Relaxed surfaces of AgPt5As (P4/mmm)

Miller indices refer to the conventional cell with roughly a = 4.0 Å, c = 7.2 Å. A slab's termination, or an adsorbate's site, needn't be the most stable one. Unless it was free, the lattice is the bulk crystal's, which may come from another functional.

A (001) slab (2 Ag, 2 As and 10 Pt atoms), relaxed in RPBE:
14
Lattice="5.6767 0 0 0 5.6767 0 0 0 21.7485" pbc="T T F"
As 2.838 0 7.469
Pt 1.369 1.469 8.816
Pt 4.308 1.469 8.816
Pt 1.369 4.207 8.816
Pt 4.308 4.207 8.816
Ag 0 0 10.874
Pt 2.838 0 10.892
Pt 0 2.838 10.856
Ag 2.838 2.838 10.874
Pt 1.469 1.369 12.933
Pt 4.207 1.369 12.933
Pt 1.469 4.308 12.933
Pt 4.207 4.308 12.933
As 0 2.838 14.279

A (001) slab with H added as an adsorbate (2 Ag, 2 As, 1 H and 10 Pt atoms), relaxed in RPBE with the first 9 atoms held:
15
Lattice="5.6767 0 0 0 5.6767 0 0 0 21.7485" pbc="T T F"
As 2.838 0 6.219
Pt 1.369 1.469 7.566
Pt 4.308 1.469 7.566
Pt 1.369 4.207 7.566
Pt 4.308 4.207 7.566
Ag 0 0 9.624
Pt 2.838 0 9.642
Pt 0 2.838 9.606
Ag 2.838 2.838 9.624
Pt 1.466 1.388 11.672
Pt 4.212 1.387 11.673
Pt 1.422 4.313 11.715
Pt 4.255 4.312 11.715
H 2.839 4.456 12.715
As 0 2.776 13.099

A (001) slab with H added as an adsorbate (2 Ag, 2 As, 1 H and 10 Pt atoms), relaxed in RPBE with the first 9 atoms held:
15
Lattice="5.6767 0 0 0 5.6767 0 0 0 21.7485" pbc="T T F"
As 2.838 0 6.219
Pt 1.369 1.469 7.566
Pt 4.308 1.469 7.566
Pt 1.369 4.207 7.566
Pt 4.308 4.207 7.566
Ag 0 0 9.624
Pt 2.838 0 9.642
Pt 0 2.838 9.606
Ag 2.838 2.838 9.624
Pt 1.45 1.388 11.679
Pt 4.194 1.387 11.715
Pt 1.452 4.321 11.715
Pt 4.231 4.284 11.7
H 3.135 5.38 12.419
As 0.02 2.818 13.078

A (001) slab with CO added as an adsorbate (2 Ag, 2 As, 1 C, 1 O and 10 Pt atoms), relaxed in RPBE with the first 9 atoms held:
16
Lattice="5.6767 0 0 0 5.6767 0 0 0 21.7485" pbc="T T F"
As 2.838 0 6.219
Pt 1.369 1.469 7.566
Pt 4.308 1.469 7.566
Pt 1.369 4.207 7.566
Pt 4.308 4.207 7.566
Ag 0 0 9.624
Pt 2.838 0 9.642
Pt 0 2.838 9.606
Ag 2.838 2.838 9.624
Pt 1.438 1.38 11.64
Pt 1.438 4.296 11.64
Pt 4.215 1.419 11.789
Pt 4.215 4.257 11.789
As 0.18 2.838 13.161
C 3.941 5.676 13.202
O 3.78 5.676 14.371

A (001) slab with CO added as an adsorbate (2 Ag, 2 As, 1 C, 1 O and 10 Pt atoms), relaxed in RPBE with the first 9 atoms held:
16
Lattice="5.6767 0 0 0 5.6767 0 0 0 21.7485" pbc="T T F"
As 2.838 0 6.219
Pt 1.369 1.469 7.566
Pt 4.308 1.469 7.566
Pt 1.369 4.207 7.566
Pt 4.308 4.207 7.566
Ag 0 0 9.624
Pt 2.838 0 9.642
Pt 0 2.838 9.606
Ag 2.838 2.838 9.624
Pt 1.395 1.443 11.63
Pt 4.287 4.228 11.703
Pt 4.134 1.327 11.79
Pt 1.512 4.381 11.79
C 3.136 5.379 12.974
As 0.048 2.79 13.119
O 3.038 5.477 14.16
